Relaxed structures: ZnTa2O6

In ZnTa2O6, one Zn atom in 4 was replaced by Cr, Nb or Ir. All runs used one cell of 36 atoms, in which the atoms and the lattice relaxed.

ZnTa2O6 (P42/mnm), relaxed in vdW-DF3-opt2 (Quantum ESPRESSO):
{"group": "P4_2/mnm", "cell": {"a": 4.759, "c": 9.221}, "sites": [["O", "4f", 0.1897, 0.8103, 0.5], ["O", "8j", 0.2046, 0.7954, 0.1771], ["Ta", "4e", 0, 0, 0.3321], ["Zn", "2a", 0, 0, 0]]}

ZnTa2O6 (P42/mnm), relaxed in r2SCANh (our DFT code):
{"group": "P4_2/mnm", "cell": {"a": 4.728, "c": 9.177}, "sites": [["O", "4f", 0.1887, 0.8113, 0.5], ["O", "8j", 0.2043, 0.7957, 0.1771], ["Ta", "4e", 0, 0, 0.332], ["Zn", "2a", 0, 0, 0]]}

Cr substituting for Zn in ZnTa2O6 (P42/mnm), 1 in 4, spin-polarized, relaxed in r2SCAN (our DFT code):
{"group": "Immm", "cell": {"a": 6.684, "b": 6.702, "c": 18.369}, "sites": [["Cr", "2a", 0, 0, 0], ["O", "4g", 0, 0.3077, 0], ["O", "4h", 0, 0.3102, 0.5], ["O", "8l", 0, 0.2951, 0.1616], ["O", "8l", 0, 0.2965, 0.3389], ["O", "8m", 0.1898, 0, 0.2497], ["O", "8m", 0.1994, 0, 0.085], ["O", "8m", 0.2039, 0, 0.4116], ["Ta", "4i", 0, 0, 0.1666], ["Ta", "4i", 0, 0, 0.3343], ["Ta", "4j", 0, 0.5, 0.0833], ["Ta", "4j", 0, 0.5, 0.4162], ["Zn", "2c", 0, 0, 0.5], ["Zn", "4j", 0, 0.5, 0.2494]]}

Cr substituting for Zn in ZnTa2O6 (P42/mnm), 1 in 4, spin-polarized, relaxed in PBEsol (our DFT code):
{"group": "Immm", "cell": {"a": 6.682, "b": 6.696, "c": 18.281}, "sites": [["Cr", "2a", 0, 0, 0], ["O", "4g", 0, 0.3051, 0], ["O", "4h", 0, 0.3091, 0.5], ["O", "8l", 0, 0.2951, 0.1616], ["O", "8l", 0, 0.2966, 0.3388], ["O", "8m", 0.1904, 0, 0.2494], ["O", "8m", 0.1991, 0, 0.0839], ["O", "8m", 0.2042, 0, 0.4116], ["Ta", "4i", 0, 0, 0.1661], ["Ta", "4i", 0, 0, 0.334], ["Ta", "4j", 0, 0.5, 0.0832], ["Ta", "4j", 0, 0.5, 0.4163], ["Zn", "2c", 0, 0, 0.5], ["Zn", "4j", 0, 0.5, 0.2494]]}

Cr substituting for Zn in ZnTa2O6 (P42/mnm), 1 in 4, spin-polarized, relaxed in r2SCAN+rVV10 (our DFT code):
{"group": "Immm", "cell": {"a": 6.661, "b": 6.678, "c": 18.345}, "sites": [["Cr", "2a", 0, 0, 0], ["O", "4g", 0, 0.3063, 0], ["O", "4h", 0, 0.3094, 0.5], ["O", "8l", 0, 0.2954, 0.1618], ["O", "8l", 0, 0.2968, 0.3387], ["O", "8m", 0.1906, 0, 0.2497], ["O", "8m", 0.1992, 0, 0.0847], ["O", "8m", 0.2037, 0, 0.4118], ["Ta", "4i", 0, 0, 0.1667], ["Ta", "4i", 0, 0, 0.3342], ["Ta", "4j", 0, 0.5, 0.0832], ["Ta", "4j", 0, 0.5, 0.4163], ["Zn", "2c", 0, 0, 0.5], ["Zn", "4j", 0, 0.5, 0.2494]]}

Nb substituting for Zn in ZnTa2O6 (P42/mnm), 1 in 4, spin-polarized, relaxed in PBEsol (our DFT code) (doubtful):
{"group": "Immm", "cell": {"a": 6.737, "b": 6.775, "c": 18.217}, "sites": [["Nb", "2a", 0, 0, 0], ["O", "4e", 0.1924, 0.5, 0.5], ["O", "4f", 0.19, 0.5, 0], ["O", "8l", 0, 0.1896, 0.25], ["O", "8l", 0, 0.2056, 0.0853], ["O", "8l", 0, 0.2057, 0.4114], ["O", "8m", 0.2042, 0.5, 0.1616], ["O", "8m", 0.2053, 0.5, 0.3388], ["Ta", "4i", 0, 0, 0.166], ["Ta", "4i", 0, 0, 0.334], ["Ta", "4j", 0, 0.5, 0.0841], ["Ta", "4j", 0, 0.5, 0.4134], ["Zn", "2c", 0, 0, 0.5], ["Zn", "4j", 0, 0.5, 0.2488]]}

Nb substituting for Zn in ZnTa2O6 (P42/mnm), 1 in 4, spin-polarized, relaxed in r2SCAN+rVV10 (our DFT code):
{"group": "Immm", "cell": {"a": 6.717, "b": 6.737, "c": 18.36}, "sites": [["Nb", "2a", 0, 0, 0], ["O", "4e", 0.1876, 0.5, 0.5], ["O", "4f", 0.1893, 0.5, 0], ["O", "8l", 0, 0.1895, 0.2508], ["O", "8l", 0, 0.2044, 0.4119], ["O", "8l", 0, 0.2052, 0.0887], ["O", "8m", 0.2038, 0.5, 0.1617], ["O", "8m", 0.2046, 0.5, 0.3384], ["Ta", "4i", 0, 0, 0.1681], ["Ta", "4i", 0, 0, 0.3352], ["Ta", "4j", 0, 0.5, 0.0842], ["Ta", "4j", 0, 0.5, 0.4138], ["Zn", "2c", 0, 0, 0.5], ["Zn", "4j", 0, 0.5, 0.2491]]}

Nb substituting for Zn in ZnTa2O6 (P42/mnm), 1 in 4, spin-polarized, relaxed in r2SCANh (our DFT code):
{"group": "Immm", "cell": {"a": 6.724, "b": 6.741, "c": 18.37}, "sites": [["Nb", "2a", 0, 0, 0], ["O", "4e", 0.1857, 0.5, 0.5], ["O", "4f", 0.1879, 0.5, 0], ["O", "8l", 0, 0.1881, 0.2508], ["O", "8l", 0, 0.2045, 0.4116], ["O", "8l", 0, 0.2059, 0.0896], ["O", "8m", 0.2042, 0.5, 0.1615], ["O", "8m", 0.2047, 0.5, 0.3387], ["Ta", "4i", 0, 0, 0.168], ["Ta", "4i", 0, 0, 0.3353], ["Ta", "4j", 0, 0.5, 0.0843], ["Ta", "4j", 0, 0.5, 0.4141], ["Zn", "2c", 0, 0, 0.5], ["Zn", "4j", 0, 0.5, 0.2492]]}

Ir substituting for Zn in ZnTa2O6 (P42/mnm), 1 in 4, relaxed in r2SCAN (our DFT code):
{"group": "Immm", "cell": {"a": 6.714, "b": 6.744, "c": 18.285}, "sites": [["Ir", "2a", 0, 0, 0], ["O", "4e", 0.1933, 0.5, 0.5], ["O", "4f", 0.1894, 0.5, 0], ["O", "8l", 0, 0.1879, 0.2494], ["O", "8l", 0, 0.204, 0.0859], ["O", "8l", 0, 0.2046, 0.4115], ["O", "8m", 0.2036, 0.5, 0.1616], ["O", "8m", 0.2052, 0.5, 0.3381], ["Ta", "4i", 0, 0, 0.1665], ["Ta", "4i", 0, 0, 0.3348], ["Ta", "4j", 0, 0.5, 0.0841], ["Ta", "4j", 0, 0.5, 0.4166], ["Zn", "2c", 0, 0, 0.5], ["Zn", "4j", 0, 0.5, 0.2507]]}

Ir substituting for Zn in ZnTa2O6 (P42/mnm), 1 in 4, relaxed in PBEsol (our DFT code):
{"group": "Immm", "cell": {"a": 6.718, "b": 6.757, "c": 18.157}, "sites": [["Ir", "2a", 0, 0, 0], ["O", "4e", 0.1956, 0.5, 0.5], ["O", "4f", 0.1901, 0.5, 0], ["O", "8l", 0, 0.188, 0.249], ["O", "8l", 0, 0.2047, 0.0847], ["O", "8l", 0, 0.2052, 0.4114], ["O", "8m", 0.2038, 0.5, 0.1619], ["O", "8m", 0.2054, 0.5, 0.3382], ["Ta", "4i", 0, 0, 0.1655], ["Ta", "4i", 0, 0, 0.3344], ["Ta", "4j", 0, 0.5, 0.0841], ["Ta", "4j", 0, 0.5, 0.4167], ["Zn", "2c", 0, 0, 0.5], ["Zn", "4j", 0, 0.5, 0.2508]]}

Ir substituting for Zn in ZnTa2O6 (P42/mnm), 1 in 4, relaxed in vdW-DF3-opt2 (Quantum ESPRESSO):
{"group": "Immm", "cell": {"a": 6.744, "b": 6.776, "c": 18.319}, "sites": [["Ir", "2a", 0, 0, 0], ["O", "4e", 0.1941, 0.5, 0.5], ["O", "4f", 0.1901, 0.5, 0], ["O", "8l", 0, 0.1884, 0.2492], ["O", "8l", 0, 0.2044, 0.0855], ["O", "8l", 0, 0.2051, 0.4114], ["O", "8m", 0.2039, 0.5, 0.1616], ["O", "8m", 0.2055, 0.5, 0.3382], ["Ta", "4i", 0, 0, 0.166], ["Ta", "4i", 0, 0, 0.3345], ["Ta", "4j", 0, 0.5, 0.084], ["Ta", "4j", 0, 0.5, 0.4167], ["Zn", "2c", 0, 0, 0.5], ["Zn", "4j", 0, 0.5, 0.2507]]}

Ir substituting for Zn in ZnTa2O6 (P42/mnm), 1 in 4, relaxed in r2SCAN+rVV10 (our DFT code):
{"group": "Immm", "cell": {"a": 6.693, "b": 6.721, "c": 18.263}, "sites": [["Ir", "2a", 0, 0, 0], ["O", "4e", 0.1939, 0.5, 0.5], ["O", "4f", 0.1901, 0.5, 0], ["O", "8l", 0, 0.1888, 0.2495], ["O", "8l", 0, 0.2038, 0.0858], ["O", "8l", 0, 0.2044, 0.4117], ["O", "8m", 0.2035, 0.5, 0.1618], ["O", "8m", 0.205, 0.5, 0.3379], ["Ta", "4i", 0, 0, 0.1667], ["Ta", "4i", 0, 0, 0.3347], ["Ta", "4j", 0, 0.5, 0.084], ["Ta", "4j", 0, 0.5, 0.4167], ["Zn", "2c", 0, 0, 0.5], ["Zn", "4j", 0, 0.5, 0.2507]]}

Ir substituting for Zn in ZnTa2O6 (P42/mnm), 1 in 4, relaxed in HSE06 (our DFT code):
{"group": "Immm", "cell": {"a": 6.713, "b": 6.745, "c": 18.279}, "sites": [["Ir", "2a", 0, 0, 0], ["O", "4e", 0.1939, 0.5, 0.5], ["O", "4f", 0.1878, 0.5, 0], ["O", "8l", 0, 0.1862, 0.2494], ["O", "8l", 0, 0.2038, 0.086], ["O", "8l", 0, 0.205, 0.411], ["O", "8m", 0.204, 0.5, 0.161], ["O", "8m", 0.2056, 0.5, 0.3387], ["Ta", "4i", 0, 0, 0.1662], ["Ta", "4i", 0, 0, 0.3347], ["Ta", "4j", 0, 0.5, 0.084], ["Ta", "4j", 0, 0.5, 0.4169], ["Zn", "2c", 0, 0, 0.5], ["Zn", "4j", 0, 0.5, 0.2509]]}
